Relaxed surfaces of Ni2Al7Mn7 (Pmm2)

Miller indices refer to the conventional cell with roughly a = 3.5 Å, b = 7.8 Å, c = 7.7 Å. A slab's termination, or an adsorbate's site, needn't be the most stable one. Unless it was free, the lattice is the bulk crystal's, which may come from another functional.

A (122) slab (28 Al, 28 Mn and 8 Ni atoms, net moment 60.2 μB), relaxed in RPBE with the first 32 atoms held:
64
Lattice="10.5241 0 0 -4.7967 9.4145 0 0 0 20.9063" pbc="T T F"
Al 6.286 2.627 5.794
Al 1.053 2.729 5.788
Al 7.705 5.041 5.823
Al 3.908 7.31 5.824
Al 10.061 0.238 5.874
Mn 2.174 0.314 5.91
Al 4.797 0.268 5.86
Mn 7.457 0.252 5.909
Mn 3.668 2.651 5.923
Mn 8.925 2.666 5.909
Mn 5.077 4.977 5.889
Mn -0.141 5.053 5.935
Mn 1.262 7.273 5.943
Al -1.426 7.362 5.918
Ni 2.507 4.987 6.07
Ni 6.49 7.351 6.064
Al 2.398 1.747 8.125
Mn -0.234 1.782 8.101
Mn 5.03 1.783 8.102
Al 7.66 1.761 8.116
Mn 1.199 4.129 8.106
Mn 6.461 4.126 8.108
Al -1.413 4.176 8.096
Al 3.811 4.156 8.067
Ni 0 6.437 8.137
Mn -2.616 6.502 8.11
Mn 2.616 6.487 8.087
Al 5.262 6.502 8.094
Al -3.839 8.812 8.113
Al 1.441 8.821 8.127
Ni 4.063 8.847 8.099
Mn -1.199 8.753 8.162
Mn 1.211 0.834 10.325
Al 3.864 0.84 10.299
Ni 6.447 0.886 10.268
Al 9.07 0.861 10.261
Al 0.006 3.21 10.291
Mn 2.615 3.232 10.258
Al 5.274 3.212 10.274
Mn 7.891 3.232 10.283
Mn -1.211 5.579 10.301
Al 1.407 5.597 10.253
Mn 4.048 5.579 10.279
Al 6.719 5.631 10.291
Ni -2.404 7.899 10.344
Mn 0.227 7.935 10.269
Al 2.869 7.956 10.277
Mn 5.493 7.956 10.294
Ni 0.003 0.031 12.334
Ni 4.012 2.349 12.304
Mn 5.419 4.746 12.444
Al 5.276 0.044 12.539
Mn 7.893 0.05 12.474
Mn 9.272 2.315 12.501
Mn 0.174 4.672 12.487
Al 2.811 4.652 12.54
Mn 1.656 7.037 12.481
Al -0.992 7.078 12.501
Mn 6.9 7.078 12.531
Mn -2.213 9.411 12.486
Al 1.404 2.301 12.58
Al 6.575 2.362 12.551
Al 8.033 4.685 12.597
Al 4.298 7.161 12.597

A (122) slab with H added as an adsorbate (28 Al, 1 H, 28 Mn and 8 Ni atoms, net moment 59.4 μB), relaxed in RPBE with the first 32 atoms held:
65
Lattice="10.5241 0 0 -4.7967 9.4145 0 0 0 20.9063" pbc="T T F"
Al 1.408 2.301 5.828
Al 8.041 4.692 5.823
Al 4.301 7.17 5.815
Al 5.27 0.051 5.872
Mn 7.885 0.053 5.92
Mn 9.275 2.32 5.885
Al 6.579 2.368 5.851
Mn 0.183 4.678 5.928
Al 2.817 4.664 5.859
Mn 1.654 7.046 5.929
Al -0.991 7.08 5.913
Mn 6.903 7.081 5.887
Mn -2.215 9.408 5.918
Mn 5.426 4.754 5.96
Ni -0.004 0.029 6.052
Ni 4.015 2.352 6.084
Mn 1.199 0.797 8.067
Al 3.839 0.865 8.103
Ni 6.461 0.892 8.13
Al 9.083 0.856 8.116
Al 0 3.206 8.104
Mn 2.632 3.242 8.127
Al 5.262 3.22 8.113
Mn 7.892 3.242 8.129
Mn -1.199 5.588 8.123
Mn 4.063 5.585 8.121
Al 6.713 5.635 8.133
Ni -2.398 7.896 8.092
Mn 0.218 7.946 8.142
Al 2.864 7.961 8.136
Mn 5.51 7.961 8.119
Al 1.413 5.615 8.162
Mn -1.212 8.757 10.239
Mn -0.227 1.784 10.32
Al 2.397 1.769 10.291
Mn 5.035 1.778 10.313
Al 7.661 1.758 10.288
Mn 1.215 4.123 10.313
Al 3.828 4.14 10.293
Mn 6.465 4.136 10.303
Al -1.404 4.184 10.311
Mn -2.598 6.509 10.266
Ni -0.003 6.469 10.279
Al 5.243 6.511 10.305
Al -3.859 8.828 10.284
Al 1.416 8.824 10.28
Ni 4.059 8.841 10.303
Mn 2.617 6.49 10.357
Ni 6.499 7.346 12.327
Ni 2.546 4.958 12.384
Mn 7.466 0.241 12.487
Al 10.07 0.231 12.539
Mn 2.179 0.311 12.484
Mn 3.703 2.663 12.467
Mn 8.943 2.666 12.502
Mn 5.087 4.953 12.485
Mn -0.11 5.057 12.463
Mn 1.274 7.279 12.476
Al -1.42 7.363 12.482
Al 4.794 0.274 12.552
Al 6.306 2.622 12.593
Al 1.077 2.724 12.611
Al 7.711 5.047 12.572
Al 3.929 7.304 12.582
H 3.706 4.203 13.447

A (122) slab with H added as an adsorbate (28 Al, 1 H, 28 Mn and 8 Ni atoms, net moment 59.5 μB), relaxed in RPBE with the first 32 atoms held:
65
Lattice="10.5241 0 0 -4.7967 9.4145 0 0 0 20.9063" pbc="T T F"
Al 6.286 2.627 5.794
Al 1.053 2.729 5.788
Al 7.705 5.041 5.823
Al 3.908 7.31 5.824
Al 10.061 0.238 5.874
Mn 2.174 0.314 5.91
Al 4.797 0.268 5.86
Mn 7.457 0.252 5.909
Mn 3.668 2.651 5.923
Mn 8.925 2.666 5.909
Mn 5.077 4.977 5.889
Mn -0.141 5.053 5.935
Mn 1.262 7.273 5.943
Al -1.426 7.362 5.918
Ni 2.507 4.987 6.07
Ni 6.49 7.351 6.064
Al 2.398 1.747 8.125
Mn -0.234 1.782 8.101
Mn 5.03 1.783 8.102
Al 7.66 1.761 8.116
Mn 1.199 4.129 8.106
Mn 6.461 4.126 8.108
Al -1.413 4.176 8.096
Al 3.811 4.156 8.067
Ni 0 6.437 8.137
Mn -2.616 6.502 8.11
Mn 2.616 6.487 8.087
Al 5.262 6.502 8.094
Al -3.839 8.812 8.113
Al 1.441 8.821 8.127
Ni 4.063 8.847 8.099
Mn -1.199 8.753 8.162
Mn 1.209 0.822 10.331
Al 3.862 0.842 10.302
Ni 6.452 0.889 10.27
Al 9.075 0.86 10.279
Al 0.009 3.21 10.286
Mn 2.615 3.234 10.255
Al 5.274 3.214 10.275
Mn 7.891 3.234 10.286
Mn -1.208 5.576 10.305
Al 1.408 5.599 10.25
Mn 4.049 5.58 10.278
Al 6.721 5.634 10.294
Ni -2.396 7.891 10.323
Mn 0.228 7.938 10.271
Al 2.869 7.961 10.277
Mn 5.497 7.956 10.286
Ni 4.009 2.353 12.303
Ni -0.024 0.074 12.391
Mn 5.414 4.75 12.442
Al 5.254 0.048 12.548
Mn 7.875 0.055 12.496
Mn 9.265 2.342 12.508
Mn 0.178 4.671 12.478
Al 2.811 4.653 12.535
Mn 1.665 7.036 12.483
Al -0.995 7.081 12.499
Mn 6.904 7.092 12.53
Mn -2.205 9.402 12.465
Al 1.409 2.301 12.563
Al 6.568 2.369 12.552
Al 8.025 4.711 12.596
Al 4.305 7.168 12.574
H -3.618 8.713 13.344

A (122) slab with N added as an adsorbate (28 Al, 28 Mn, 1 N and 8 Ni atoms, net moment 57.9 μB), relaxed in RPBE with the first 32 atoms held:
65
Lattice="10.5241 0 0 -4.7967 9.4145 0 0 0 20.9063" pbc="T T F"
Al 1.408 2.301 5.828
Al 8.041 4.692 5.823
Al 4.301 7.17 5.815
Al 5.27 0.051 5.872
Mn 7.885 0.053 5.92
Mn 9.275 2.32 5.885
Al 6.579 2.368 5.851
Mn 0.183 4.678 5.928
Al 2.817 4.664 5.859
Mn 1.654 7.046 5.929
Al -0.991 7.08 5.913
Mn 6.903 7.081 5.887
Mn -2.215 9.408 5.918
Mn 5.426 4.754 5.96
Ni -0.004 0.029 6.052
Ni 4.015 2.352 6.084
Mn 1.199 0.797 8.067
Al 3.839 0.865 8.103
Ni 6.461 0.892 8.13
Al 9.083 0.856 8.116
Al 0 3.206 8.104
Mn 2.632 3.242 8.127
Al 5.262 3.22 8.113
Mn 7.892 3.242 8.129
Mn -1.199 5.588 8.123
Mn 4.063 5.585 8.121
Al 6.713 5.635 8.133
Ni -2.398 7.896 8.092
Mn 0.218 7.946 8.142
Al 2.864 7.961 8.136
Mn 5.51 7.961 8.119
Al 1.413 5.615 8.162
Mn -1.209 8.753 10.235
Mn -0.223 1.775 10.314
Al 2.396 1.764 10.278
Al 7.663 1.766 10.288
Mn 1.216 4.114 10.294
Al 3.833 4.142 10.317
Mn 6.467 4.143 10.332
Al -1.397 4.182 10.303
Mn -2.593 6.511 10.264
Ni 0.005 6.466 10.28
Mn 2.62 6.506 10.332
Al 5.241 6.515 10.297
Al -3.853 8.824 10.285
Al 1.417 8.83 10.266
Ni 4.065 8.838 10.308
Mn 5.041 1.788 10.357
Ni 2.485 5.009 12.307
Ni 6.505 7.321 12.322
Mn 7.474 0.238 12.445
Al 4.811 0.25 12.542
Al 10.077 0.221 12.534
Mn 2.197 0.321 12.485
Mn 3.711 2.649 12.478
Mn 8.962 2.66 12.478
Mn 5.124 4.949 12.492
Mn -0.104 5.055 12.457
Mn 1.284 7.289 12.47
Al -1.411 7.362 12.484
Al 1.097 2.731 12.601
Al 7.748 5.04 12.571
Al 3.933 7.284 12.589
Al 6.381 2.581 12.769
N 4.855 3.514 13.548

A (122) slab with N added as an adsorbate (28 Al, 28 Mn, 1 N and 8 Ni atoms, net moment 56.7 μB), relaxed in RPBE with the first 32 atoms held:
65
Lattice="10.5241 0 0 -4.7967 9.4145 0 0 0 20.9063" pbc="T T F"
Al 1.408 2.301 5.828
Al 8.041 4.692 5.823
Al 4.301 7.17 5.815
Al 5.27 0.051 5.872
Mn 7.885 0.053 5.92
Mn 9.275 2.32 5.885
Al 6.579 2.368 5.851
Mn 0.183 4.678 5.928
Al 2.817 4.664 5.859
Mn 1.654 7.046 5.929
Al -0.991 7.08 5.913
Mn 6.903 7.081 5.887
Mn -2.215 9.408 5.918
Mn 5.426 4.754 5.96
Ni -0.004 0.029 6.052
Ni 4.015 2.352 6.084
Mn 1.199 0.797 8.067
Al 3.839 0.865 8.103
Ni 6.461 0.892 8.13
Al 9.083 0.856 8.116
Al 0 3.206 8.104
Mn 2.632 3.242 8.127
Al 5.262 3.22 8.113
Mn 7.892 3.242 8.129
Mn -1.199 5.588 8.123
Mn 4.063 5.585 8.121
Al 6.713 5.635 8.133
Ni -2.398 7.896 8.092
Mn 0.218 7.946 8.142
Al 2.864 7.961 8.136
Mn 5.51 7.961 8.119
Al 1.413 5.615 8.162
Mn -0.228 1.776 10.304
Al 2.389 1.769 10.273
Mn 5.029 1.785 10.325
Al 7.668 1.758 10.276
Mn 1.22 4.118 10.32
Al 3.829 4.144 10.304
Mn 6.46 4.134 10.325
Al -1.403 4.18 10.314
Mn -2.593 6.501 10.28
Ni 0.003 6.467 10.278
Al 5.241 6.514 10.297
Al -3.85 8.823 10.283
Mn -1.203 8.762 10.252
Al 1.42 8.826 10.281
Ni 4.068 8.841 10.301
Mn 2.613 6.493 10.358
Ni 6.541 7.34 12.329
Mn 3.708 2.614 12.447
Ni 2.545 4.941 12.447
Mn 7.513 0.227 12.471
Al 10.114 0.227 12.543
Mn 2.234 0.302 12.467
Mn 8.975 2.646 12.486
Mn -0.09 5.047 12.457
Mn 5.148 4.985 12.451
Al -1.384 7.349 12.492
Mn 1.309 7.274 12.473
Al 4.841 0.273 12.585
Al 6.363 2.593 12.557
Al 1.081 2.69 12.581
Al 7.727 5.027 12.622
Al 3.971 7.3 12.577
N 3.963 4.087 13.383

A (122) slab with N added as an adsorbate (28 Al, 28 Mn, 1 N and 8 Ni atoms, net moment 57.5 μB), relaxed in RPBE with the first 32 atoms held:
65
Lattice="10.5241 0 0 -4.7967 9.4145 0 0 0 20.9063" pbc="T T F"
Al 6.286 2.627 5.794
Al 1.053 2.729 5.788
Al 7.705 5.041 5.823
Al 3.908 7.31 5.824
Al 10.061 0.238 5.874
Mn 2.174 0.314 5.91
Al 4.797 0.268 5.86
Mn 7.457 0.252 5.909
Mn 3.668 2.651 5.923
Mn 8.925 2.666 5.909
Mn 5.077 4.977 5.889
Mn -0.141 5.053 5.935
Mn 1.262 7.273 5.943
Al -1.426 7.362 5.918
Ni 2.507 4.987 6.07
Ni 6.49 7.351 6.064
Al 2.398 1.747 8.125
Mn -0.234 1.782 8.101
Mn 5.03 1.783 8.102
Al 7.66 1.761 8.116
Mn 1.199 4.129 8.106
Mn 6.461 4.126 8.108
Al -1.413 4.176 8.096
Al 3.811 4.156 8.067
Ni 0 6.437 8.137
Mn -2.616 6.502 8.11
Mn 2.616 6.487 8.087
Al 5.262 6.502 8.094
Al -3.839 8.812 8.113
Al 1.441 8.821 8.127
Ni 4.063 8.847 8.099
Mn -1.199 8.753 8.162
Mn 0.233 7.94 10.249
Mn 1.205 0.824 10.334
Al 3.844 0.831 10.317
Ni 6.443 0.885 10.275
Al 9.07 0.868 10.285
Al 0.011 3.209 10.284
Mn 2.625 3.241 10.25
Al 5.275 3.21 10.273
Mn 7.885 3.241 10.282
Mn -1.203 5.57 10.285
Al 1.411 5.6 10.251
Mn 4.055 5.578 10.272
Al 6.724 5.651 10.29
Ni -2.407 7.906 10.334
Al 2.869 7.961 10.27
Mn 5.491 7.963 10.308
Ni 4.02 2.358 12.308
Mn 5.424 4.738 12.437
Al -0.981 7.079 12.428
Mn 7.876 0.047 12.495
Ni -0.021 0.062 12.48
Al 1.428 2.336 12.545
Al 6.58 2.363 12.542
Mn 9.275 2.358 12.511
Mn 0.17 4.681 12.476
Al 2.81 4.667 12.534
Mn 1.648 7.046 12.465
Mn 6.855 7.122 12.536
Mn -2.233 9.41 12.535
Al 5.242 0.043 12.55
Al 8.029 4.734 12.583
Al 4.268 7.121 12.569
N -3.503 8.614 13.493
